Relaxed structures from a DFT study of a Si dangling bond (backed by three Si) near the interface of Al2O3 on Si(001)

They can include metastable forms and reference structures, such as a clean host or a free molecule. Learned potentials proposed many of the starting structures, and made any amorphous part.

A reaction's end (Al54FH3O93Si104), relaxed in r2SCAN:
255
Lattice="10.8885 0 0 0 10.8885 0 0.0498 0.3116 31.9149" pbc="T T T"
O 1.443 4.242 0.038
O 4.031 7.095 0.106
Si 8.364 2.579 0.546
Si 0.231 5.294 0.525
Si 5.102 5.922 0.529
Si 6.003 10.428 0.492
Si 7.735 8.761 0.634
Si 10.691 0.442 0.677
Si 2.558 3.187 0.689
Si 3.039 8.256 0.713
Si 6.862 1.337 1.838
Si 1.379 6.962 1.801
Si 6.802 6.973 1.835
Si 9.56 4.164 1.872
Si 9.491 9.696 1.877
Si 1.429 1.549 1.953
Si 4.101 4.34 1.976
Si 4.31 9.679 1.998
Si 5.512 2.84 3.146
Si 2.84 0.156 3.228
Si 8.202 5.591 3.158
Si 0.032 8.314 3.167
Si 8.204 0.136 3.342
Si 0.005 2.856 3.317
Si 2.705 5.66 3.304
Si 5.541 8.269 3.369
Si 6.854 4.216 4.538
Si 1.416 9.673 4.544
Si 4.154 1.539 4.593
Si 1.381 4.248 4.637
Si 9.557 6.957 4.557
Si 9.564 1.5 4.676
Si 4.104 6.958 4.666
Si 6.88 9.642 4.702
Si 5.49 5.56 5.942
Si 0.071 0.125 5.957
Si 5.489 0.159 5.983
Si 2.769 2.877 5.96
Si 8.193 2.89 5.972
Si 0.02 5.614 5.967
Si 2.747 8.337 5.973
Si 8.245 8.283 6.008
Si 1.413 1.498 7.322
Si 6.851 1.52 7.347
Si 4.133 4.226 7.318
Si 9.559 4.244 7.333
Si 6.846 6.921 7.329
Si 1.399 6.966 7.334
Si 4.112 9.683 7.336
Si 9.609 9.666 7.335
Si 2.755 0.141 8.7
Si 8.238 0.144 8.682
Si 0.035 2.86 8.677
Si 5.479 2.883 8.691
Si 2.779 5.592 8.674
Si 8.208 5.588 8.706
Si 0.057 8.324 8.706
Si 5.484 8.305 8.678
Si 4.122 1.508 10.026
Si 1.405 4.228 10.02
Si 9.568 6.979 10.043
Si 6.87 9.665 10.029
Si 9.575 1.503 10.079
Si 6.85 4.227 10.062
Si 4.138 6.939 10.06
Si 1.398 9.676 10.086
Si 5.523 0.174 11.353
Si 2.75 2.848 11.375
Si 8.179 2.852 11.431
Si 0.043 5.607 11.359
Si 5.539 5.61 11.436
Si 2.763 8.292 11.412
Si 8.212 8.316 11.431
Si 0.032 0.136 11.471
Si 4.167 4.172 12.686
Si 9.538 4.287 12.702
Si 4.189 9.681 12.664
Si 1.411 1.518 12.799
Si 6.831 1.478 12.825
Si 1.38 6.928 12.767
Si 9.521 9.675 12.847
Si 6.907 6.963 12.853
Si 10.85 2.944 14.049
Si 2.825 5.52 13.99
Si 5.533 8.42 14.102
Si 2.871 10.995 14.052
Si 5.46 2.861 14.161
Si 8.276 5.567 14.232
Si 10.873 8.258 14.157
Si 8.139 11.025 14.267
Si 4.154 6.961 15.248
Si 1.452 9.649 15.338
Si 1.444 4.208 15.351
Si 9.473 1.665 15.499
Si 6.827 4.195 15.544
Si 4.12 1.473 15.557
Si 9.596 6.936 15.696
Si 6.762 9.679 15.726
Si 0.485 0.633 16.28
Si 2.174 2.304 16.529
Si 2.684 8.119 16.61
Si 5.682 5.905 16.655
Si 0.519 5.799 16.768
Si 7.97 8.099 17.04
Si 5.592 0.43 17.109
Si 7.945 2.731 17.061
O 1.571 7.017 17.162
O 6.842 6.907 17.307
O 6.969 1.379 17.523
H 4.881 5.362 17.767
O 3.626 8.695 17.769
F 0.206 0.348 17.9
O 2.105 2.299 18.188
O 0.442 5.019 18.206
O 8.528 8.761 18.398
O 8.281 3.361 18.484
O 5.179 0.382 18.74
Al 1.564 0.776 19.291
Al 1.064 3.59 19.264
Al 7.02 0.888 19.433
O 1.724 9.929 19.376
Al 3.671 8.342 19.465
O 8.779 0.624 19.636
O 2.51 4.621 19.59
O 5.399 7.642 19.616
O 0.377 2.038 19.791
O 5.435 4.708 19.83
Al 1.17 6.019 19.756
O 7.917 5.635 19.862
Al 8.666 9.64 19.943
Al 6.251 6.188 20.026
O 2.268 7.421 20.028
O 10.705 7.194 20.099
Al 7.61 3.798 20.159
O 6.571 2.305 20.322
O 6.914 10.16 20.309
Al 4.408 0.235 20.427
Al 0.895 8.739 20.389
O 2.875 1.092 20.493
Al 3.918 4.427 20.577
O 0.282 4.668 20.578
Al 9.82 1.612 20.668
Al 9.129 6.636 20.709
O 4.278 9.429 20.73
O 10.229 9.652 20.774
Al 6 8.739 20.971
O 8.116 8.126 21.089
O 9.061 3.15 21.175
O 4.133 3.04 21.643
O 6.124 6.625 21.788
O 5.236 0.736 21.927
O 3.416 5.499 22.002
O 10.57 0.928 22.097
Al 2.787 1.928 22.05
Al 5.848 2.503 22.078
O 6.923 4.063 22.062
O 1.386 9.186 22.139
Al 10.444 4.439 22.151
O 9.088 5.694 22.238
O 1.51 3.136 22.395
Al 10.657 10.028 22.527
Al 4.665 6.468 22.746
O 6.23 9.143 22.74
O 7.372 1.675 22.913
Al 8.204 8.451 22.891
Al 6.677 10.937 22.92
Al 8.324 3.129 22.98
Al 2.181 4.66 22.983
O 0.727 5.62 23.054
Al 7.226 5.584 23.099
O 9.999 8.306 23.175
O 2.163 0.907 23.326
O 3.996 7.961 23.271
O 8.362 10.22 23.268
Al 2.44 8.754 23.43
Al 0.425 1.827 23.523
O 10.067 3.186 23.461
O 5.297 2.733 23.977
O 5.491 5.575 23.989
Al 10.907 6.997 23.952
O 7.661 7.154 23.964
O 7.947 4.355 24.316
Al 4.989 9.182 24.281
O 10.784 10.784 24.274
O 2.996 4.136 24.435
O 5.742 10.83 24.508
O 1.472 7.833 24.595
Al 4.76 4.21 24.712
O 3.21 9.768 24.716
Al 9.157 10.474 24.851
Al 2.132 0.435 25.079
Al 5.069 1.421 25.093
O 1.031 2.06 25.304
O 10.256 6.16 25.361
Al 8.872 5.065 25.595
O 3.437 1.571 25.692
Al 7.404 7.68 25.652
O 5.716 8.294 25.652
O 8.566 9.041 25.716
Al 2.319 3.154 25.853
O 8.569 0.608 26.192
Al 2.001 8.435 26.218
O 1.449 10.215 26.45
O 4.503 4.345 26.491
O 7.724 6.1 26.452
O 5.872 2.01 26.568
O 1.853 4.907 26.566
O 9.874 4.226 26.814
O 3.474 7.438 26.765
Al 0.283 5.744 26.918
Al 3.4 5.703 27.065
Al 7.358 1.369 27.174
O 0.8 7.518 27.198
Al 5.191 8.113 27.423
Al 8.234 9.752 27.375
O 2.742 2.888 27.733
Al 4.731 2.865 27.683
O 7.249 8.291 27.691
Al 0.414 10.861 27.746
Al 9.674 2.977 27.992
O 9.943 9.724 27.973
O 7.962 2.65 28.172
Al 7.615 6.59 28.178
O 7.055 10.889 28.219
O 10.62 1.521 28.334
O 5.656 6.542 28.266
O 4.681 9.427 28.384
O 9.433 6.892 28.543
Al 10.644 8.131 28.499
O 0.512 5.227 28.686
O 4.434 1.354 28.781
O 3.32 5.278 28.848
Al 1.907 4.196 28.857
O 1.801 10.941 28.939
Al 2.705 1.542 28.951
O 5.604 3.775 28.96
Al 5.456 10.755 29.12
O 7.959 5.223 29.297
Al 5.004 5.398 29.418
Al 7.287 3.634 29.529
Al 9.81 5.408 29.62
O 9.9 3.512 29.684
O 1.646 2.698 29.889
O 0.571 8.576 29.902
Al 10.852 2.077 30.177
Al 1.405 9.943 30.379
O 5.707 10.917 30.84
O 0.393 0.431 31.03
O 5.528 5.556 31.036
O 7.53 3.157 31.154
O 10.285 6.014 31.171
H 8.204 8.697 31.164
H 3.425 2.875 31.525
O 2.628 9.627 31.505
O 9.783 1.988 31.884

A reaction's end (Al54FH5O93Si104), relaxed in HSE06:
257
Lattice="10.8885 0 0 0 10.8885 0 0.0498 0.3116 31.9149" pbc="T T T"
O 1.435 4.239 0.08
O 4.028 7.097 0.129
Si 0.227 5.296 0.542
Si 5.102 5.928 0.537
Si 6.004 10.433 0.508
Si 8.373 2.586 0.558
Si 10.697 0.461 0.689
Si 2.552 3.192 0.721
Si 3.032 8.254 0.729
Si 7.736 8.775 0.666
Si 6.87 1.343 1.848
Si 1.378 6.963 1.822
Si 9.557 4.173 1.891
Si 6.8 6.983 1.851
Si 9.498 9.714 1.896
Si 1.426 1.56 1.984
Si 4.109 4.346 1.989
Si 4.306 9.685 2.005
Si 2.847 0.166 3.245
Si 5.523 2.849 3.158
Si 8.204 5.604 3.174
Si 0.038 8.328 3.183
Si 0.006 2.871 3.337
Si 2.714 5.668 3.319
Si 8.212 0.151 3.357
Si 5.543 8.282 3.379
Si 4.164 1.551 4.605
Si 6.861 4.227 4.552
Si 9.563 6.971 4.568
Si 1.426 9.685 4.559
Si 9.569 1.515 4.694
Si 1.39 4.26 4.651
Si 4.111 6.971 4.679
Si 6.887 9.655 4.71
Si 0.084 0.142 5.967
Si 5.501 0.174 5.993
Si 2.782 2.891 5.97
Si 8.202 2.907 5.987
Si 0.032 5.631 5.977
Si 5.502 5.575 5.952
Si 8.255 8.3 6.017
Si 2.76 8.352 5.987
Si 1.427 1.515 7.333
Si 4.146 4.242 7.327
Si 9.573 4.262 7.343
Si 6.859 6.936 7.337
Si 1.413 6.981 7.343
Si 4.127 9.7 7.346
Si 9.623 9.684 7.341
Si 6.863 1.534 7.357
Si 2.773 0.16 8.709
Si 8.257 0.164 8.688
Si 0.053 2.881 8.685
Si 5.494 2.901 8.697
Si 2.797 5.61 8.682
Si 8.225 5.607 8.714
Si 0.075 8.344 8.708
Si 5.501 8.322 8.684
Si 4.141 1.529 10.035
Si 1.425 4.248 10.028
Si 9.59 6.998 10.044
Si 6.893 9.68 10.03
Si 9.595 1.525 10.085
Si 6.867 4.244 10.066
Si 4.157 6.958 10.068
Si 1.416 9.694 10.089
Si 5.553 0.194 11.349
Si 2.768 2.868 11.384
Si 8.202 2.878 11.435
Si 0.07 5.635 11.363
Si 5.561 5.63 11.44
Si 2.783 8.316 11.416
Si 8.241 8.337 11.429
Si 0.055 0.158 11.47
Si 4.182 4.199 12.691
Si 9.566 4.315 12.701
Si 4.216 9.707 12.656
Si 1.433 1.532 12.806
Si 6.859 1.496 12.824
Si 1.397 6.962 12.778
Si 6.946 6.976 12.846
Si 9.547 9.699 12.844
Si 10.864 2.956 14.041
Si 2.84 5.552 13.996
Si 5.483 2.877 14.149
Si 5.571 8.441 14.072
Si 2.894 11.007 14.051
Si 8.324 5.599 14.239
Si 10.897 8.303 14.172
Si 8.178 0.161 14.268
Si 4.205 6.989 15.228
Si 1.452 4.219 15.336
Si 1.486 9.682 15.358
Si 4.14 1.496 15.546
Si 9.526 1.673 15.512
Si 6.872 4.196 15.513
Si 9.629 6.987 15.718
Si 6.793 9.689 15.7
Si 0.547 0.669 16.337
Si 2.205 2.343 16.534
Si 5.705 5.882 16.612
Si 2.725 8.128 16.587
Si 0.553 5.819 16.75
Si 7.974 2.729 17.041
Si 7.952 8.101 17.047
Si 5.625 0.437 17.073
O 1.722 6.92 17.092
O 6.846 6.889 17.263
O 6.988 1.385 17.503
H 4.904 5.329 17.722
F 0.049 8.994 17.652
H 0.251 0.538 17.796
O 3.556 8.743 17.819
O 2.174 2.392 18.208
O 0.431 5.076 18.212
H 0.672 9.535 18.307
O 8.288 3.343 18.477
O 8.337 8.745 18.463
O 5.229 0.358 18.717
Al 1.591 0.896 19.24
Al 1.051 3.646 19.236
O 1.371 10.047 19.273
Al 7.022 0.887 19.408
Al 3.736 8.238 19.453
O 8.777 0.594 19.609
O 2.487 4.684 19.607
O 5.427 7.603 19.61
O 0.335 2.072 19.684
O 5.395 4.696 19.821
Al 1.144 6.045 19.765
O 7.906 5.604 19.872
Al 6.245 6.142 20.045
O 2.217 7.496 19.999
Al 8.613 9.629 19.96
Al 7.624 3.767 20.143
O 10.677 7.184 20.165
O 6.567 2.292 20.311
Al 0.816 8.741 20.426
O 6.891 10.197 20.404
Al 4.455 11.083 20.396
O 2.881 1.006 20.465
Al 9.824 1.6 20.625
Al 3.891 4.42 20.579
O 0.269 4.663 20.58
Al 9.091 6.625 20.727
O 4.274 9.391 20.684
O 10.138 9.602 20.834
Al 6.019 8.697 20.988
O 8.049 8.097 21.112
O 9.053 3.124 21.16
O 4.115 3.012 21.608
O 6.091 6.606 21.793
O 5.186 0.732 21.926
O 10.609 0.919 22.032
Al 2.813 1.861 22.037
O 3.401 5.479 22.015
Al 5.835 2.493 22.06
O 6.915 4.047 22.057
Al 10.42 4.43 22.144
O 1.357 9.205 22.129
O 9.067 5.677 22.245
O 1.536 3.08 22.384
Al 10.608 10.034 22.537
Al 4.642 6.457 22.762
O 6.197 9.121 22.754
O 7.348 1.657 22.894
Al 8.197 8.431 22.911
Al 6.652 10.916 22.878
Al 8.312 3.107 22.965
Al 2.166 4.616 22.976
O 0.713 5.584 23.057
Al 7.211 5.561 23.108
O 9.985 8.287 23.199
O 8.342 10.207 23.245
O 2.168 0.853 23.317
O 3.968 7.957 23.262
O 10.062 3.153 23.429
Al 2.418 8.763 23.421
Al 0.43 1.797 23.496
O 5.282 2.729 23.962
O 5.479 5.56 23.992
Al 10.901 6.973 23.953
O 7.641 7.134 23.97
O 10.722 10.824 24.244
O 7.951 4.333 24.311
Al 4.976 9.171 24.28
O 2.981 4.138 24.443
O 5.725 10.822 24.485
O 1.459 7.828 24.578
Al 4.744 4.196 24.71
O 3.195 9.741 24.733
Al 9.11 10.484 24.838
Al 2.148 0.436 25.081
Al 5.082 1.418 25.082
O 1.052 2.046 25.277
O 10.259 6.136 25.362
Al 8.869 5.052 25.595
O 3.45 1.563 25.677
Al 7.387 7.672 25.658
O 5.699 8.285 25.653
O 8.534 9.044 25.692
Al 2.329 3.137 25.848
O 8.534 0.597 26.192
Al 1.999 8.435 26.198
O 7.725 6.091 26.447
O 1.435 10.22 26.437
O 4.499 4.337 26.485
O 5.872 2.008 26.565
O 1.85 4.881 26.602
O 9.865 4.212 26.815
O 3.465 7.429 26.763
Al 0.275 5.739 26.924
Al 3.404 5.696 27.066
Al 7.347 1.363 27.193
O 0.796 7.515 27.18
Al 5.185 8.106 27.426
Al 8.221 9.752 27.355
O 2.76 2.869 27.717
Al 4.736 2.861 27.687
O 7.251 8.28 27.669
Al 0.411 10.856 27.751
O 9.932 9.722 27.938
Al 9.667 2.975 28.004
O 7.959 2.64 28.187
Al 7.619 6.583 28.171
O 7.05 10.878 28.225
O 10.617 1.518 28.336
O 5.657 6.537 28.263
O 4.693 9.416 28.396
O 9.435 6.888 28.537
Al 10.636 8.135 28.475
O 0.507 5.229 28.684
O 4.439 1.35 28.789
Al 1.907 4.195 28.803
O 3.326 5.267 28.838
O 1.801 10.949 28.938
Al 2.711 1.545 28.951
O 5.61 3.775 28.963
Al 5.458 10.745 29.137
O 7.966 5.223 29.294
Al 5.006 5.397 29.42
Al 7.293 3.637 29.542
Al 9.817 5.411 29.626
O 9.903 3.512 29.685
O 1.651 2.713 29.862
O 0.551 8.616 29.867
Al 10.867 2.086 30.177
Al 1.401 9.955 30.383
O 5.714 10.912 30.853
O 0.41 0.454 31.043
O 5.518 5.571 31.037
O 7.543 3.174 31.167
O 10.297 6.01 31.176
H 8.212 8.71 31.2
H 3.393 2.869 31.547
O 2.605 9.606 31.514
O 9.793 2.001 31.893

A reaction's end (Al54FH5O93Si104), relaxed in HSE06:
257
Lattice="10.8885 0 0 0 10.8885 0 0.0498 0.3116 31.9149" pbc="T T T"
O 1.417 4.226 0.089
O 4.013 7.093 0.132
Si 0.213 5.287 0.543
Si 5.09 5.926 0.537
Si 5.995 10.423 0.509
Si 8.362 2.58 0.553
Si 10.686 0.46 0.685
Si 2.538 3.182 0.721
Si 3.021 8.249 0.738
Si 7.725 8.766 0.668
Si 6.857 1.338 1.844
Si 1.363 6.955 1.821
Si 9.541 4.167 1.891
Si 6.785 6.977 1.854
Si 9.486 9.709 1.892
Si 1.412 1.552 1.986
Si 4.095 4.34 1.984
Si 4.297 9.678 2.01
Si 2.832 0.158 3.244
Si 5.507 2.841 3.153
Si 8.187 5.596 3.173
Si 0.023 8.321 3.179
Si 10.878 2.864 3.336
Si 2.698 5.66 3.315
Si 8.197 0.144 3.352
Si 5.53 8.275 3.383
Si 6.843 4.22 4.548
Si 4.148 1.545 4.601
Si 1.373 4.254 4.648
Si 9.546 6.965 4.564
Si 1.408 9.677 4.555
Si 9.551 1.507 4.69
Si 4.093 6.963 4.676
Si 6.873 9.65 4.709
Si 5.482 5.567 5.947
Si 0.063 0.132 5.961
Si 5.483 0.168 5.988
Si 2.763 2.883 5.965
Si 8.182 2.899 5.981
Si 0.013 5.624 5.972
Si 2.74 8.344 5.981
Si 8.238 8.292 6.013
Si 1.405 1.507 7.324
Si 4.125 4.235 7.321
Si 9.552 4.254 7.334
Si 6.839 6.928 7.329
Si 1.392 6.976 7.338
Si 4.106 9.693 7.338
Si 9.603 9.675 7.337
Si 6.842 1.528 7.352
Si 2.748 0.151 8.698
Si 8.235 0.156 8.68
Si 0.029 2.871 8.674
Si 5.472 2.894 8.692
Si 2.774 5.604 8.672
Si 8.202 5.598 8.704
Si 0.053 8.336 8.707
Si 5.479 8.315 8.675
Si 4.112 1.522 10.022
Si 1.397 4.243 10.012
Si 9.565 6.987 10.037
Si 6.867 9.675 10.021
Si 9.571 1.516 10.076
Si 6.845 4.238 10.059
Si 4.134 6.951 10.057
Si 1.394 9.69 10.086
Si 5.519 0.187 11.336
Si 2.739 2.867 11.366
Si 8.176 2.866 11.426
Si 0.042 5.62 11.354
Si 5.536 5.623 11.431
Si 2.761 8.305 11.406
Si 8.213 8.326 11.416
Si 0.029 0.154 11.466
Si 4.192 9.696 12.649
Si 4.155 4.189 12.675
Si 9.539 4.299 12.695
Si 1.404 1.544 12.795
Si 6.822 1.49 12.807
Si 1.38 6.942 12.76
Si 6.913 6.973 12.838
Si 9.521 9.684 12.828
Si 2.876 0.138 14.022
Si 2.822 5.538 13.989
Si 5.447 2.874 14.138
Si 10.841 2.961 14.056
Si 10.877 8.279 14.144
Si 5.542 8.433 14.077
Si 8.131 0.14 14.232
Si 8.283 5.584 14.22
Si 4.166 6.986 15.23
Si 1.464 9.687 15.299
Si 1.438 4.234 15.356
Si 4.117 1.483 15.541
Si 9.439 1.662 15.471
Si 6.807 4.219 15.508
Si 9.605 6.957 15.682
Si 6.766 9.688 15.702
Si 0.481 0.658 16.252
Si 2.177 2.321 16.519
Si 5.692 5.932 16.639
Si 2.717 8.183 16.574
Si 0.552 5.866 16.765
Si 7.883 2.732 17.011
Si 7.983 8.119 17.021
Si 5.585 0.42 17.091
O 1.579 7.107 17.079
O 6.857 6.929 17.277
H 10.732 2.943 17.41
O 6.955 1.37 17.496
H 4.913 5.38 17.763
O 3.638 8.731 17.762
F 0.241 0.362 17.875
H 10.18 3.129 17.887
O 2.116 2.305 18.179
O 0.544 5.145 18.23
O 8.214 3.37 18.437
O 8.54 8.774 18.381
O 5.193 0.371 18.72
Al 1.598 0.777 19.294
Al 1.081 3.587 19.26
Al 7.036 0.89 19.412
O 1.725 9.933 19.394
Al 3.668 8.357 19.454
O 8.794 0.629 19.621
O 2.517 4.599 19.646
O 5.396 7.633 19.628
O 0.43 2.021 19.847
O 5.448 4.7 19.837
Al 1.178 6.021 19.782
O 7.918 5.631 19.86
Al 8.676 9.643 19.932
Al 6.255 6.185 20.039
O 2.272 7.427 20.014
Al 7.586 3.792 20.146
O 10.714 7.194 20.144
O 6.564 2.29 20.313
O 6.926 10.165 20.29
Al 4.451 0.24 20.416
Al 0.896 8.74 20.398
O 2.922 1.097 20.476
Al 3.939 4.416 20.601
O 0.258 4.651 20.553
Al 9.839 1.596 20.676
Al 9.125 6.636 20.71
O 4.295 9.438 20.712
O 10.228 9.659 20.782
Al 6.01 8.749 20.956
O 9.049 3.131 21.142
O 8.112 8.127 21.08
O 4.153 3.033 21.663
O 6.137 6.607 21.797
O 5.252 0.727 21.93
Al 2.812 1.913 22.04
O 3.435 5.492 22.021
O 10.544 0.919 22.129
Al 5.863 2.487 22.084
O 6.929 4.05 22.058
Al 10.443 4.455 22.134
O 1.381 9.166 22.146
O 9.086 5.69 22.232
O 1.541 3.127 22.399
Al 10.659 10.015 22.542
O 6.24 9.139 22.729
Al 4.683 6.465 22.757
O 7.38 1.67 22.914
Al 8.2 8.444 22.888
Al 6.687 10.932 22.93
Al 8.336 3.125 22.954
Al 2.193 4.653 22.987
O 0.738 5.618 23.03
Al 7.234 5.572 23.098
O 9.994 8.289 23.174
O 2.155 0.892 23.299
O 4.005 7.958 23.268
O 8.367 10.209 23.283
O 10.081 3.199 23.421
Al 2.44 8.735 23.431
Al 0.454 1.857 23.488
Al 10.912 6.986 23.944
O 5.303 2.722 23.988
O 5.501 5.562 23.994
O 7.661 7.146 23.961
O 7.967 4.346 24.303
Al 4.985 9.175 24.28
O 10.812 10.729 24.293
O 2.995 4.151 24.457
O 5.733 10.818 24.501
O 1.48 7.809 24.594
Al 4.766 4.199 24.714
O 3.196 9.751 24.711
Al 9.176 10.442 24.86
Al 2.093 0.41 25.052
Al 5.059 1.405 25.092
O 1.029 2.058 25.273
O 10.281 6.131 25.352
Al 8.884 5.057 25.586
Al 7.404 7.671 25.649
O 5.717 8.289 25.65
O 3.419 1.542 25.653
O 8.575 9.016 25.719
Al 2.339 3.115 25.841
O 8.556 0.57 26.195
Al 2.004 8.423 26.216
O 7.742 6.095 26.443
O 4.524 4.333 26.491
O 1.457 10.203 26.465
O 5.86 1.977 26.576
O 1.864 4.864 26.633
O 9.876 4.214 26.809
O 3.478 7.424 26.763
Al 0.284 5.734 26.922
Al 3.43 5.691 27.068
Al 7.354 1.345 27.178
O 0.801 7.504 27.193
Al 5.204 8.106 27.426
Al 8.236 9.742 27.368
O 2.781 2.851 27.708
Al 4.747 2.855 27.697
O 7.248 8.279 27.68
Al 0.424 10.846 27.763
Al 9.673 2.968 27.989
O 9.945 9.717 27.964
O 7.963 2.634 28.162
Al 7.624 6.58 28.168
O 7.062 10.873 28.23
O 10.628 1.515 28.328
O 5.662 6.528 28.258
O 4.699 9.413 28.394
Al 10.646 8.126 28.491
O 9.433 6.892 28.551
O 0.504 5.226 28.687
O 4.448 1.346 28.805
Al 1.912 4.195 28.764
O 3.338 5.258 28.838
Al 2.72 1.542 28.955
O 5.622 3.768 28.968
O 1.807 10.948 28.955
Al 5.465 10.74 29.136
O 7.968 5.215 29.286
Al 5.016 5.389 29.421
Al 7.308 3.623 29.529
Al 9.815 5.404 29.622
O 9.893 3.501 29.676
O 1.653 2.72 29.845
O 0.568 8.603 29.883
Al 10.873 2.086 30.164
Al 1.402 9.954 30.393
O 5.712 10.897 30.856
O 0.403 0.456 31.042
O 5.517 5.574 31.04
O 7.537 3.164 31.16
O 10.284 5.998 31.178
H 8.197 8.698 31.202
H 3.376 2.853 31.549
O 2.596 9.616 31.537
O 9.784 2 31.896
